Relaxed structures: Fd-3m ZnRh2O4(110) on P-4m2 AlInAs2(112) [zincblende (110)]

1 cell of ZnRh2O4(110) on 1 of AlInAs2(112), with [1-10] along [1-10]; the film is strained by −2.3% and −2.7% in the plane and +2.6% along its normal. The learned potential PET-MAD placed the film on the substrate, for up to three pairs of terminations. DFT then relaxed up to 6 Å on each side of the interface, with the rest of the substrate held and the rest of the film rigid, and the same atoms of each slab alone.

The interface (11 Al, 22 As, 11 In, 64 O, 32 Rh and 16 Zn atoms), relaxed in r2SCAN+rVV10:
156
Lattice="5.8546 0 0 0 8.3105 0 0 0 60.48" pbc="T T F"
As 4.309 1.824 7.043
As 4.106 6.201 7.217
In 5.434 4.046 7.804
Al 5.421 8.14 7.849
In 2.947 1.926 9.32
Al 2.928 6.101 9.374
As 1.459 8.08 9.367
As 1.482 4.103 9.561
As 4.375 6.022 11.408
Al 5.842 4.028 11.538
In 5.83 8.201 11.544
As 4.35 2.053 11.576
As 1.464 3.958 13.503
Al 2.927 1.97 13.592
In 2.927 6.125 13.592
As 1.464 8.292 13.681
As 4.391 1.895 15.58
In 0 4.063 15.669
Al 0 8.218 15.669
As 4.391 6.23 15.758
In 2.927 2.001 17.747
Al 2.927 6.156 17.747
As 1.464 8.144 17.658
As 1.464 4.168 17.836
As 4.391 6.081 19.735
Al 0 4.093 19.824
In 0 8.249 19.824
As 4.391 2.106 19.913
As 1.464 4.019 21.813
Al 2.927 2.031 21.902
In 2.927 6.187 21.902
As 1.464 0.043 21.991
Al 5.816 0.095 23.943
In 5.73 4.014 23.932
As 4.514 6.329 23.933
As 4.171 1.93 24.044
Al 3.107 6.316 25.882
As 1.55 4.417 26.001
As 1.307 8.083 26.047
In 2.322 2.036 26.609
As 4.813 1.991 27.226
Rh 1.109 6.168 27.62
As 4.637 5.465 27.73
In 4.691 8.001 28.383
O 1.682 2.473 28.826
O 4.623 2.543 28.991
Al 1.595 4.298 29.036
O 0.081 0.109 30.186
O 3.296 0.114 30.155
Rh 3.136 2.175 30.243
Zn 4.564 5.275 30.225
Zn 1.687 7.31 30.206
Rh 0.216 2.166 30.264
O 2.938 4.213 30.3
O 0.33 4.186 30.359
Rh 4.597 0.021 31.733
O 4.601 2.031 31.657
O 1.685 2.138 31.694
Rh 1.663 4.179 31.862
O 1.668 6.216 31.913
O 4.593 6.308 31.897
Zn 1.669 1.085 33.342
Zn 4.595 3.073 33.331
Rh 0.198 6.26 33.331
Rh 3.138 6.261 33.329
O 0.06 8.285 33.318
O 3.277 8.286 33.314
O 0.319 4.228 33.37
O 3.02 4.229 33.363
O 4.595 6.312 34.748
O 1.671 6.2 34.751
Rh 4.595 0.022 34.877
Rh 1.669 4.18 34.879
O 4.597 2.044 35.003
O 1.669 2.158 35.006
O 0.076 0.078 36.419
O 3.258 0.081 36.42
Rh 0.205 2.099 36.419
Rh 3.134 2.104 36.419
O 0.332 4.122 36.42
O 3.008 4.124 36.421
Zn 4.598 5.261 36.42
Zn 1.669 7.255 36.42
O 4.598 2.045 37.836
O 1.668 2.156 37.833
Rh 4.596 0.025 37.963
Rh 1.668 4.177 37.961
O 1.67 6.199 38.087
O 4.596 6.313 38.09
Zn 1.671 1.106 39.504
Zn 4.596 3.1 39.505
O 0.331 4.236 39.504
O 3.003 4.233 39.503
Rh 0.207 6.259 39.503
Rh 3.132 6.254 39.503
O 0.081 8.279 39.505
O 3.259 8.277 39.504
O 1.671 6.2 40.92
O 4.595 6.312 40.917
Rh 4.595 0.022 41.045
Rh 1.669 4.18 41.047
O 4.597 2.044 41.172
O 1.669 2.158 41.175
O 0.076 0.078 42.587
O 3.258 0.081 42.588
Rh 0.205 2.099 42.588
Rh 3.134 2.104 42.587
O 0.332 4.122 42.589
O 3.008 4.124 42.589
Zn 4.598 5.261 42.588
Zn 1.669 7.255 42.589
O 4.598 2.045 44.004
O 1.668 2.156 44.001
Rh 4.596 0.025 44.132
Rh 1.668 4.177 44.129
O 1.67 6.199 44.256
O 4.596 6.313 44.259
Zn 1.671 1.106 45.672
Zn 4.596 3.1 45.673
O 0.331 4.236 45.672
O 3.003 4.233 45.672
Rh 0.207 6.259 45.672
Rh 3.132 6.254 45.672
O 0.081 8.279 45.674
O 3.259 8.277 45.673
O 1.671 6.2 47.089
O 4.595 6.312 47.086
Rh 4.595 0.022 47.214
Rh 1.669 4.18 47.216
O 4.597 2.044 47.34
O 1.669 2.158 47.343
Rh 0.202 2.103 48.735
Rh 3.135 2.104 48.735
O 0.322 4.13 48.748
O 3.018 4.131 48.747
O 0.069 0.061 48.776
O 3.267 0.063 48.777
Zn 4.598 5.307 48.775
Zn 1.669 7.203 48.779
O 4.596 2.047 50.138
O 1.668 2.182 50.135
Rh 4.597 0.015 50.328
Rh 1.669 4.207 50.321
O 1.67 6.214 50.47
O 4.597 6.303 50.462
Zn 4.594 3.529 51.363
Zn 1.669 0.918 51.521
O 0.356 4.271 51.82
O 2.975 4.269 51.824
O 0.055 0.03 51.898
O 3.283 0.031 51.896
Rh 0.227 6.255 51.964
Rh 3.11 6.255 51.965
O 1.667 6.424 53.187
O 4.594 6.432 53.296
Rh 4.592 0.06 53.452

The strained slab of Fd-3m ZnRh2O4(110) alone (64 O, 32 Rh and 16 Zn atoms), relaxed in r2SCAN+rVV10:
112
Lattice="5.8546 0 0 0 8.3105 0 0 0 38.4" pbc="T T F"
Rh 1.631 4.119 6.673
O 1.633 2.226 6.954
O 4.56 2.364 7.084
Rh 0.156 2.126 8.287
Rh 3.109 2.126 8.287
O 0.033 0.161 8.437
O 3.233 0.161 8.437
O 0.332 4.207 8.351
O 2.933 4.207 8.351
Zn 4.56 5.045 8.734
Zn 1.633 7.674 8.887
O 4.56 2.109 9.766
O 1.632 2.171 9.788
Rh 4.56 0.082 9.902
Rh 1.632 4.193 9.911
O 1.632 6.218 10.104
O 4.56 6.365 10.095
O 0.046 0.005 11.486
O 3.217 0.005 11.485
Zn 1.632 1.171 11.472
Zn 4.56 3.09 11.472
O 0.302 4.243 11.476
O 2.963 4.243 11.476
Rh 0.17 6.284 11.504
Rh 3.096 6.284 11.504
O 1.634 6.227 12.904
O 4.559 6.338 12.901
Rh 4.558 0.048 13.029
Rh 1.632 4.207 13.031
O 4.561 2.07 13.155
O 1.632 2.184 13.158
O 0.04 0.104 14.571
O 3.222 0.107 14.572
Rh 0.168 2.126 14.571
Rh 3.098 2.13 14.571
O 0.295 4.148 14.572
O 2.971 4.151 14.573
Zn 4.562 5.287 14.572
Zn 1.632 7.282 14.573
O 4.561 2.072 15.988
O 1.631 2.183 15.985
Rh 4.56 0.051 16.115
Rh 1.631 4.204 16.113
O 1.633 6.225 16.24
O 4.559 6.34 16.243
Zn 1.634 1.132 17.656
Zn 4.559 3.126 17.657
O 0.294 4.263 17.656
O 2.967 4.26 17.655
Rh 0.171 6.285 17.655
Rh 3.096 6.281 17.655
O 0.044 8.306 17.657
O 3.223 8.304 17.657
O 1.634 6.227 19.072
O 4.559 6.338 19.069
Rh 4.558 0.048 19.197
Rh 1.632 4.207 19.199
O 4.561 2.07 19.324
O 1.632 2.184 19.327
O 0.04 0.104 20.74
O 3.222 0.107 20.74
Rh 0.168 2.126 20.74
Rh 3.098 2.13 20.74
O 0.295 4.148 20.741
O 2.971 4.151 20.741
Zn 4.562 5.287 20.74
Zn 1.632 7.282 20.741
O 4.561 2.072 22.157
O 1.631 2.183 22.154
Rh 4.56 0.051 22.284
Rh 1.631 4.204 22.282
O 1.633 6.225 22.408
O 4.559 6.34 22.411
Zn 1.634 1.132 23.825
Zn 4.559 3.126 23.826
O 0.294 4.263 23.825
O 2.967 4.26 23.824
Rh 0.171 6.285 23.824
Rh 3.096 6.281 23.824
O 0.044 8.306 23.826
O 3.223 8.304 23.825
O 1.634 6.227 25.241
O 4.559 6.338 25.238
Rh 4.558 0.048 25.366
Rh 1.632 4.207 25.368
O 4.561 2.07 25.493
O 1.632 2.184 25.495
O 0.032 0.088 26.928
O 3.231 0.089 26.929
Rh 0.166 2.129 26.888
Rh 3.098 2.131 26.887
O 0.286 4.156 26.9
O 2.981 4.158 26.9
Zn 4.562 5.334 26.928
Zn 1.633 7.23 26.931
O 4.559 2.073 28.29
O 1.631 2.209 28.287
Rh 4.561 0.042 28.48
Rh 1.632 4.233 28.473
O 1.634 6.24 28.623
O 4.561 6.33 28.615
Zn 4.557 3.555 29.516
Zn 1.632 0.944 29.673
O 0.019 0.056 30.05
O 3.247 0.058 30.048
O 0.32 4.298 29.972
O 2.939 4.296 29.976
Rh 0.19 6.281 30.116
Rh 3.073 6.281 30.117
O 1.63 6.45 31.34
O 4.558 6.459 31.448
Rh 4.556 0.086 31.604

The interface (11 Al, 22 As, 11 In, 64 O, 32 Rh and 16 Zn atoms), relaxed in r2SCAN+rVV10:
156
Lattice="5.8546 0 0 0 8.3105 0 0 0 60.48" pbc="T T F"
As 4.309 1.824 7.005
As 4.106 6.201 7.18
In 5.434 4.046 7.767
Al 5.421 8.14 7.812
In 2.947 1.926 9.283
Al 2.928 6.101 9.336
As 1.459 8.08 9.33
As 1.482 4.103 9.523
As 4.375 6.022 11.371
As 4.35 2.053 11.539
Al 5.842 4.028 11.501
In 5.83 8.201 11.507
As 1.464 3.958 13.465
Al 2.927 1.97 13.554
In 2.927 6.125 13.554
As 1.464 8.292 13.643
As 4.391 1.895 15.543
In 0 4.063 15.632
Al 0 8.218 15.632
As 4.391 6.23 15.721
As 1.464 8.144 17.62
In 2.927 2.001 17.709
Al 2.927 6.156 17.709
As 1.464 4.168 17.799
As 4.391 6.081 19.698
Al 0 4.093 19.787
In 0 8.249 19.787
As 4.391 2.106 19.876
As 1.464 4.019 21.776
Al 2.927 2.031 21.865
In 2.927 6.187 21.865
As 1.464 0.043 21.954
As 4.457 1.964 23.798
Al 5.804 8.231 23.914
In 0.017 4.191 23.958
As 4.31 6.272 24.084
In 2.88 1.922 25.851
As 1.405 8.082 25.895
As 1.394 4.039 26.215
Al 2.901 6.133 26.158
As 4.815 5.965 27.838
As 4.115 2.505 28.076
Rh 2.79 4.604 28.197
In 0.607 0.233 28.337
Al 0.348 3.549 28.602
O 1.345 2.125 28.856
O 1.573 6.521 28.85
Zn 3.36 7.104 29.323
Rh 2.913 2.329 30.131
O 0.177 4.303 30.15
O 3.071 4.31 30.152
Rh 0.022 6.293 30.156
O 5.853 0.03 30.363
O 2.899 0.295 30.383
O 4.25 2.213 31.735
O 4.497 6.431 31.741
Rh 1.453 0.164 31.781
Rh 4.383 0.183 31.773
O 1.587 2.179 31.809
Zn 0.002 3.317 31.784
Zn 2.898 5.278 31.789
O 1.317 6.441 31.779
O 5.839 0.096 33.184
O 2.928 0.228 33.184
Rh 2.924 2.248 33.302
Rh 5.84 6.385 33.305
O 5.847 4.367 33.45
O 2.92 4.265 33.45
Zn 5.848 1.158 34.856
O 1.583 2.295 34.855
O 4.256 2.292 34.854
Rh 1.46 4.317 34.854
Rh 4.385 4.313 34.854
O 1.333 6.338 34.856
O 4.512 6.335 34.855
Zn 2.923 7.474 34.855
O 2.923 4.259 36.271
O 5.848 4.37 36.268
Rh 2.921 2.239 36.398
Rh 5.848 6.391 36.396
O 5.85 0.102 36.523
O 2.921 0.216 36.526
Rh 1.457 0.158 37.939
Rh 4.387 0.162 37.939
O 1.584 2.18 37.94
O 4.261 2.183 37.94
Zn 5.851 3.319 37.939
Zn 2.921 5.314 37.94
O 1.329 6.447 37.938
O 4.511 6.45 37.939
O 5.85 0.104 39.355
O 2.921 0.215 39.352
Rh 2.92 2.236 39.481
Rh 5.849 6.394 39.483
O 2.922 4.257 39.607
O 5.848 4.372 39.61
Zn 5.848 1.158 41.024
O 1.583 2.295 41.024
O 4.256 2.292 41.023
Rh 1.46 4.317 41.023
Rh 4.385 4.313 41.023
O 1.333 6.338 41.025
O 4.512 6.335 41.024
Zn 2.923 7.474 41.023
O 2.923 4.259 42.44
O 5.848 4.37 42.437
Rh 2.921 2.239 42.567
Rh 5.848 6.391 42.565
O 5.85 0.102 42.691
O 2.921 0.216 42.694
Rh 1.457 0.158 44.107
Rh 4.387 0.162 44.107
O 1.584 2.18 44.108
O 4.261 2.183 44.109
Zn 5.851 3.319 44.108
Zn 2.921 5.314 44.109
O 1.329 6.447 44.107
O 4.511 6.45 44.108
O 5.85 0.104 45.524
O 2.921 0.215 45.521
Rh 2.92 2.236 45.649
Rh 5.849 6.394 45.651
O 2.922 4.257 45.776
O 5.848 4.372 45.779
Zn 5.848 1.158 47.193
O 1.583 2.295 47.192
O 4.256 2.292 47.191
Rh 1.46 4.317 47.191
Rh 4.385 4.313 47.192
O 1.333 6.338 47.193
O 4.512 6.335 47.193
Zn 2.923 7.474 47.192
O 2.927 4.27 48.609
O 5.842 4.356 48.601
Rh 2.899 2.245 48.727
Rh 0.015 6.384 48.727
O 0.005 0.086 48.839
O 2.899 0.223 48.866
O 1.514 2.2 50.216
O 1.383 6.442 50.233
Rh 4.371 0.15 50.261
Rh 1.461 0.161 50.268
O 4.161 2.175 50.326
Zn 5.783 3.349 50.294
Zn 2.957 5.303 50.327
O 4.587 6.444 50.294
O 5.854 0.001 51.704
O 2.922 0.292 51.669
Rh 2.789 2.343 51.8
Rh 0.042 6.259 51.816
O 2.869 4.323 52.002
O 5.804 4.257 51.997
Zn 4.85 0.933 52.92
Rh 4.329 4.35 53.3
O 4.817 6.19 53.358
O 3.884 2.347 53.488

The strained slab of Fd-3m ZnRh2O4(110) alone (64 O, 32 Rh and 16 Zn atoms), relaxed in r2SCAN+rVV10:
112
Lattice="5.8546 0 0 0 8.3105 0 0 0 38.4" pbc="T T F"
O 1.624 2.653 6.884
O 1.479 6.321 6.905
Rh 1.158 4.415 7.187
Zn 3.298 6.838 7.417
Rh 5.685 6.329 8.171
Rh 2.904 2.336 8.309
O 2.788 4.332 8.257
O 5.479 4.302 8.292
O 2.958 0.235 8.444
O 5.842 8.28 8.499
Rh 1.458 0.103 9.834
O 1.607 2.167 9.81
O 4.529 6.394 9.833
Rh 4.393 0.122 9.867
O 4.253 2.127 9.892
Zn 5.82 3.263 9.919
Zn 2.921 5.288 9.978
O 1.412 6.432 9.998
O 0.007 0.052 11.29
O 2.917 0.185 11.303
Rh 2.902 2.187 11.409
Rh 5.85 6.346 11.407
O 2.904 4.202 11.566
O 5.829 4.314 11.555
Zn 5.823 1.104 12.961
O 1.558 2.241 12.96
O 4.23 2.237 12.959
Rh 1.434 4.263 12.959
Rh 4.359 4.259 12.959
O 1.308 6.284 12.961
O 4.486 6.281 12.96
Zn 2.898 7.42 12.96
O 2.897 4.205 14.376
O 5.822 4.316 14.373
Rh 2.896 2.185 14.503
Rh 5.822 6.337 14.501
O 5.824 0.048 14.628
O 2.896 0.162 14.631
Rh 1.432 0.103 16.044
Rh 4.361 0.108 16.043
O 1.559 2.126 16.045
O 4.235 2.128 16.045
Zn 5.825 3.265 16.044
Zn 2.896 5.26 16.045
O 1.303 6.393 16.043
O 4.485 6.396 16.044
O 5.825 0.049 17.46
O 2.895 0.161 17.457
Rh 2.895 2.182 17.585
Rh 5.823 6.34 17.587
O 2.897 4.203 17.712
O 5.823 4.318 17.715
Zn 5.823 1.104 19.129
O 1.558 2.241 19.128
O 4.23 2.237 19.128
Rh 1.434 4.263 19.128
Rh 4.359 4.259 19.128
O 1.308 6.284 19.13
O 4.486 6.281 19.129
Zn 2.898 7.42 19.128
O 2.897 4.205 20.544
O 5.822 4.316 20.542
Rh 2.896 2.185 20.672
Rh 5.822 6.337 20.67
O 5.824 0.048 20.796
O 2.896 0.162 20.799
Rh 1.432 0.103 22.212
Rh 4.361 0.108 22.212
O 1.559 2.126 22.213
O 4.235 2.128 22.214
Zn 5.825 3.265 22.213
Zn 2.896 5.26 22.214
O 1.303 6.393 22.212
O 4.485 6.396 22.213
O 5.825 0.049 23.629
O 2.895 0.161 23.626
Rh 2.895 2.182 23.754
Rh 5.823 6.34 23.756
O 2.897 4.203 23.881
O 5.823 4.318 23.884
Zn 5.823 1.104 25.298
O 1.558 2.241 25.297
O 4.23 2.237 25.296
Rh 1.434 4.263 25.296
Rh 4.359 4.259 25.297
O 1.308 6.284 25.298
O 4.486 6.281 25.298
Zn 2.898 7.42 25.297
O 2.901 4.216 26.714
O 5.816 4.302 26.706
Rh 2.873 2.19 26.832
Rh 5.844 6.33 26.832
O 5.834 0.032 26.944
O 2.874 0.169 26.971
O 1.488 2.145 28.321
O 1.357 6.388 28.337
Rh 1.435 0.106 28.373
Rh 4.346 0.096 28.366
O 4.136 2.12 28.431
Zn 5.757 3.295 28.398
Zn 2.931 5.248 28.432
O 4.561 6.39 28.399
O 2.896 0.237 29.774
O 5.828 8.258 29.809
Rh 2.764 2.289 29.905
Rh 0.016 6.205 29.921
O 5.778 4.202 30.102
O 2.843 4.269 30.107
Zn 4.824 0.879 31.024
Rh 4.304 4.296 31.405
O 4.791 6.136 31.463
O 3.858 2.293 31.593

The strained slab of Fd-3m ZnRh2O4(110) alone (64 O, 32 Rh and 16 Zn atoms), relaxed in r2SCAN+rVV10:
112
Lattice="5.8546 0 0 0 8.3105 0 0 0 38.4" pbc="T T F"
O 1.652 6.456 6.769
Rh 1.653 4.627 6.944
O 1.653 2.508 7.058
Zn 1.653 7.551 8.312
Rh 0.185 2.261 8.389
Rh 3.12 2.261 8.388
O 0.312 4.331 8.377
O 2.993 4.331 8.378
O 0.075 0.328 8.502
O 3.231 0.329 8.501
Zn 4.58 5.313 8.666
O 4.58 2.218 9.834
O 1.653 2.414 9.823
Rh 4.58 0.221 9.911
Rh 1.652 4.406 9.941
O 1.652 6.419 10.077
O 4.58 6.518 10.097
O 0.062 0.188 11.498
O 3.242 0.188 11.497
Zn 1.652 1.305 11.48
Zn 4.58 3.276 11.489
O 0.317 4.438 11.479
O 2.988 4.438 11.478
Rh 0.198 6.475 11.495
Rh 3.108 6.475 11.495
O 1.654 6.415 12.906
O 4.579 6.526 12.903
Rh 4.579 0.236 13.031
Rh 1.652 4.394 13.033
O 4.581 2.258 13.158
O 1.652 2.372 13.161
O 0.06 0.292 14.573
O 3.242 0.295 14.575
Rh 0.189 2.313 14.574
Rh 3.118 2.318 14.574
O 0.316 4.336 14.575
O 2.992 4.338 14.575
Zn 4.582 5.475 14.574
Zn 1.652 7.469 14.575
O 4.582 2.259 15.991
O 1.652 2.371 15.988
Rh 4.58 0.239 16.118
Rh 1.651 4.391 16.116
O 1.654 6.413 16.242
O 4.58 6.527 16.245
O 0.064 0.183 17.66
O 3.243 0.181 17.659
Zn 1.655 1.32 17.659
Zn 4.58 3.314 17.66
O 2.987 4.447 17.658
O 0.315 4.45 17.659
Rh 0.191 6.473 17.658
Rh 3.116 6.469 17.658
O 1.654 6.415 19.075
O 4.579 6.526 19.072
Rh 4.579 0.236 19.2
Rh 1.652 4.394 19.202
O 4.581 2.258 19.326
O 1.652 2.372 19.33
O 0.06 0.292 20.742
O 3.242 0.295 20.743
Rh 0.189 2.313 20.742
Rh 3.118 2.318 20.742
O 0.316 4.336 20.744
O 2.992 4.338 20.744
Zn 4.582 5.475 20.743
Zn 1.652 7.469 20.744
O 4.582 2.259 22.159
O 1.652 2.371 22.156
Rh 4.58 0.239 22.286
Rh 1.651 4.391 22.284
O 1.654 6.413 22.411
O 4.58 6.527 22.414
O 0.064 0.183 23.828
O 3.243 0.181 23.828
Zn 1.655 1.32 23.827
Zn 4.58 3.314 23.828
O 2.987 4.447 23.826
O 0.315 4.45 23.827
Rh 0.191 6.473 23.826
Rh 3.116 6.469 23.827
O 1.654 6.415 25.243
O 4.579 6.526 25.241
Rh 4.579 0.236 25.369
Rh 1.652 4.394 25.371
O 4.581 2.258 25.495
O 1.652 2.372 25.498
O 0.054 0.283 26.926
O 3.249 0.286 26.927
Rh 0.179 2.322 26.904
Rh 3.126 2.324 26.903
O 0.314 4.34 26.897
O 2.994 4.341 26.895
Zn 4.582 5.461 26.925
Zn 1.653 7.439 26.906
O 4.581 2.258 28.319
O 1.651 2.392 28.292
Rh 4.58 0.233 28.457
Rh 1.655 4.4 28.473
O 1.652 6.409 28.574
O 4.576 6.545 28.567
Zn 1.652 1.186 29.712
O 0.304 4.503 29.908
O 3.002 4.501 29.911
O 0.07 0.185 30.029
O 3.235 0.186 30.028
Rh 0.227 6.443 30.028
Rh 3.078 6.44 30.027
Zn 4.584 3.429 30.113
O 4.579 6.659 31.324
Rh 4.581 0.463 31.458
O 4.6 2.297 31.625
